Relaxed structures: Fm-3m SrSe(100) on P213 RuSi(100)

5 cells of SrSe(100) on 4 of RuSi(100), with [031] along [010]; the film is strained by −4.9% and −4.9% in the plane and +1.3% along its normal. The learned potential PET-MAD placed the film on the substrate, for up to three pairs of terminations. DFT then relaxed up to 6 Å on each side of the interface, with the rest of the substrate held and the rest of the film rigid, and the same atoms of each slab alone.

The interface (80 Ru, 30 Se, 80 Si and 30 Sr atoms), relaxed in r2SCAN+rVV10:
220
Lattice="9.4023 0 0 0 9.4023 0 0 0 53.76" pbc="T T F"
Ru 0.489 2.013 6.736
Ru 5.19 2.013 6.736
Ru 0.489 6.714 6.736
Ru 5.19 6.714 6.736
Si 2.884 2.802 6.767
Si 7.585 2.802 6.767
Si 2.884 7.503 6.767
Si 7.585 7.503 6.767
Si 0.423 4.338 7.463
Si 5.124 4.338 7.463
Si 0.423 9.039 7.463
Si 5.124 9.039 7.463
Ru 2.851 0.481 7.618
Ru 7.552 0.481 7.618
Ru 2.851 5.182 7.618
Ru 7.552 5.182 7.618
Si 4.277 1.938 8.957
Si 8.978 1.938 8.957
Ru 1.84 2.915 8.951
Ru 6.542 2.915 8.951
Si 4.277 6.639 8.957
Si 8.978 6.639 8.957
Ru 1.84 7.616 8.951
Ru 6.542 7.616 8.951
Si 1.954 0.434 9.831
Si 6.655 0.434 9.831
Si 1.954 5.135 9.831
Si 6.655 5.135 9.831
Ru 4.151 4.15 9.97
Ru 8.852 4.15 9.97
Ru 4.151 8.851 9.97
Ru 8.852 8.851 9.97
Ru 0.548 1.786 11.19
Ru 5.249 1.786 11.19
Ru 0.548 6.488 11.19
Ru 5.249 6.488 11.19
Si 2.766 2.766 11.342
Si 7.468 2.766 11.342
Si 2.766 7.467 11.342
Si 7.468 7.467 11.342
Si 0.413 4.288 12.162
Si 5.114 4.288 12.162
Si 0.413 8.99 12.162
Si 5.114 8.99 12.162
Ru 2.915 0.565 12.314
Ru 7.616 0.565 12.314
Ru 2.915 5.266 12.314
Ru 7.616 5.266 12.314
Ru 1.786 2.915 13.535
Ru 6.487 2.915 13.535
Ru 1.786 7.616 13.535
Ru 6.487 7.616 13.535
Si 4.288 1.938 13.687
Si 8.99 1.938 13.687
Si 4.288 6.639 13.687
Si 8.99 6.639 13.687
Si 1.938 0.413 14.513
Si 6.639 0.413 14.513
Si 1.938 5.114 14.513
Si 6.639 5.114 14.513
Ru 4.136 4.136 14.665
Ru 8.838 4.136 14.665
Ru 4.136 8.838 14.665
Ru 8.838 8.838 14.665
Ru 0.565 1.786 15.886
Ru 5.266 1.786 15.886
Ru 0.565 6.487 15.886
Ru 5.266 6.487 15.886
Si 2.763 2.763 16.038
Si 7.465 2.763 16.038
Si 2.763 7.465 16.038
Si 7.465 7.465 16.038
Si 0.413 4.288 16.863
Si 5.114 4.288 16.863
Si 0.413 8.99 16.863
Si 5.114 8.99 16.863
Ru 2.915 0.565 17.015
Ru 7.616 0.565 17.015
Ru 2.915 5.266 17.015
Ru 7.616 5.266 17.015
Ru 1.786 2.915 18.236
Ru 6.487 2.915 18.236
Ru 1.786 7.616 18.236
Ru 6.487 7.616 18.236
Si 4.288 1.938 18.388
Si 8.99 1.938 18.388
Si 4.288 6.639 18.388
Si 8.99 6.639 18.388
Si 1.938 0.413 19.214
Si 6.639 0.413 19.214
Si 1.938 5.114 19.214
Si 6.639 5.114 19.214
Ru 4.136 4.136 19.366
Ru 8.838 4.136 19.366
Ru 4.136 8.838 19.366
Ru 8.838 8.838 19.366
Ru 0.565 1.786 20.587
Ru 5.266 1.786 20.587
Ru 0.565 6.487 20.587
Ru 5.266 6.487 20.587
Si 2.763 2.763 20.739
Si 7.465 2.763 20.739
Si 2.763 7.465 20.739
Si 7.465 7.465 20.739
Si 0.413 4.288 21.564
Si 5.114 4.288 21.564
Si 0.413 8.99 21.564
Si 5.114 8.99 21.564
Ru 2.915 0.565 21.716
Ru 7.616 0.565 21.716
Ru 2.915 5.266 21.716
Ru 7.616 5.266 21.716
Ru 1.786 2.915 22.937
Ru 6.487 2.915 22.937
Ru 1.786 7.616 22.937
Ru 6.487 7.616 22.937
Si 4.288 1.938 23.089
Si 8.99 1.938 23.089
Si 4.288 6.639 23.089
Si 8.99 6.639 23.089
Si 1.933 0.416 23.932
Si 6.651 0.409 23.93
Si 1.928 5.115 23.927
Si 6.627 5.105 23.922
Ru 4.146 4.129 24.049
Ru 4.151 8.845 24.048
Ru 8.836 4.126 24.05
Ru 8.846 8.838 24.072
Ru 0.55 1.799 25.27
Ru 5.28 1.784 25.259
Ru 0.528 6.499 25.277
Ru 5.244 6.492 25.271
Si 2.718 2.827 25.441
Si 2.753 7.502 25.409
Si 7.469 7.456 25.424
Si 7.445 2.774 25.486
Ru 2.908 0.626 26.317
Si 0.383 4.288 26.278
Si 5.072 4.287 26.332
Ru 7.564 5.21 26.318
Ru 2.862 5.277 26.285
Si 0.479 9.011 26.319
Si 5.161 9.011 26.28
Ru 7.65 0.574 26.4
Ru 1.732 2.87 27.636
Ru 6.557 7.52 27.608
Ru 1.904 7.551 27.598
Ru 6.353 2.719 27.703
Si 4.27 6.818 27.761
Si 4.03 2.196 27.935
Si 9.007 6.598 27.857
Si 8.946 1.903 28.004
Si 6.451 5.041 28.408
Si 1.673 5.188 28.403
Si 1.886 0.505 28.508
Ru 4.451 9.341 28.561
Si 6.84 0.286 28.664
Ru 8.719 4.265 28.712
Ru 4.088 4.562 28.711
Ru 9.043 8.896 28.708
Sr 6.777 6.721 31.041
Se 5.718 0.06 31.173
Sr 4.963 2.857 31.235
Se 7.846 3.945 31.229
Se 4.017 5.636 31.23
Se 0.11 7.712 31.156
Sr 2.917 8.483 31.247
Sr 8.707 1.145 31.384
Sr 1.237 4.763 31.443
Se 2.127 1.946 31.541
Sr 5.831 0.081 34.449
Se 4.953 2.906 34.438
Sr 7.749 3.889 34.445
Sr 4.004 5.714 34.432
Se 6.796 6.69 34.363
Sr 0.192 7.643 34.415
Se 3.027 8.517 34.438
Se 8.644 1.053 34.485
Sr 2.109 1.964 34.515
Se 1.165 4.825 34.511
Se 5.857 0.097 37.611
Sr 8.677 1.037 37.611
Se 2.096 1.977 37.611
Sr 4.916 2.917 37.611
Se 7.737 3.858 37.611
Sr 1.155 4.798 37.611
Se 3.976 5.738 37.611
Sr 6.797 6.678 37.611
Se 0.215 7.619 37.611
Sr 3.036 8.559 37.611
Sr 5.857 0.097 40.777
Se 8.677 1.037 40.777
Sr 2.096 1.977 40.777
Se 4.916 2.917 40.777
Sr 7.737 3.858 40.777
Se 1.155 4.798 40.777
Sr 3.976 5.738 40.777
Se 6.797 6.678 40.777
Sr 0.215 7.619 40.777
Se 3.036 8.559 40.777
Se 5.86 0.095 43.925
Se 2.099 1.975 43.925
Se 7.741 3.855 43.925
Se 3.98 5.736 43.925
Se 0.219 7.616 43.925
Sr 8.681 1.036 43.951
Sr 4.92 2.916 43.951
Sr 1.159 4.796 43.951
Sr 6.801 6.677 43.951
Sr 3.04 8.557 43.951
Sr 5.862 0.094 47.034
Sr 2.101 1.975 47.034
Sr 7.743 3.855 47.034
Sr 3.982 5.736 47.034
Sr 0.221 7.616 47.034
Se 8.684 1.034 47.129
Se 4.923 2.914 47.129
Se 1.162 4.795 47.129
Se 6.803 6.675 47.129
Se 3.042 8.556 47.129

The strained slab of Fm-3m SrSe(100) alone (30 Se and 30 Sr atoms), relaxed in r2SCAN+rVV10:
60
Lattice="9.4023 0 0 0 9.4023 0 0 0 30.24" pbc="T T F"
Se 5.854 0.136 7.189
Se 2.092 2.015 7.189
Se 7.734 3.895 7.189
Se 3.972 5.776 7.189
Se 0.21 7.656 7.191
Sr 8.674 1.074 7.281
Sr 4.913 2.954 7.279
Sr 1.152 4.835 7.281
Sr 6.792 6.716 7.28
Sr 3.03 8.596 7.283
Sr 5.852 0.132 10.359
Se 8.672 1.073 10.388
Sr 2.091 2.013 10.358
Se 4.911 2.953 10.388
Sr 7.732 3.892 10.357
Se 1.149 4.834 10.389
Sr 3.971 5.773 10.358
Se 6.79 6.714 10.389
Sr 0.209 7.652 10.36
Se 3.03 8.595 10.387
Se 5.851 0.13 13.534
Sr 8.672 1.07 13.534
Se 2.09 2.01 13.534
Sr 4.911 2.95 13.534
Se 7.731 3.89 13.534
Sr 1.15 4.831 13.534
Se 3.97 5.771 13.534
Sr 6.791 6.711 13.534
Se 0.21 7.651 13.534
Sr 3.03 8.592 13.534
Sr 5.851 0.13 16.7
Se 8.672 1.07 16.7
Sr 2.09 2.01 16.7
Se 4.911 2.95 16.7
Sr 7.731 3.89 16.7
Se 1.15 4.831 16.7
Sr 3.97 5.771 16.7
Se 6.791 6.711 16.7
Sr 0.21 7.651 16.7
Se 3.03 8.592 16.7
Se 5.854 0.127 19.848
Se 2.094 2.008 19.848
Se 7.735 3.888 19.848
Se 3.974 5.769 19.848
Se 0.213 7.649 19.848
Sr 8.676 1.068 19.874
Sr 4.915 2.949 19.874
Sr 1.154 4.829 19.874
Sr 6.795 6.71 19.874
Sr 3.034 8.59 19.874
Sr 5.857 0.127 22.957
Sr 2.096 2.007 22.957
Sr 7.737 3.888 22.957
Sr 3.976 5.768 22.957
Sr 0.215 7.649 22.957
Se 8.678 1.067 23.052
Se 4.917 2.947 23.052
Se 1.156 4.828 23.052
Se 6.797 6.708 23.052
Se 3.037 8.589 23.052
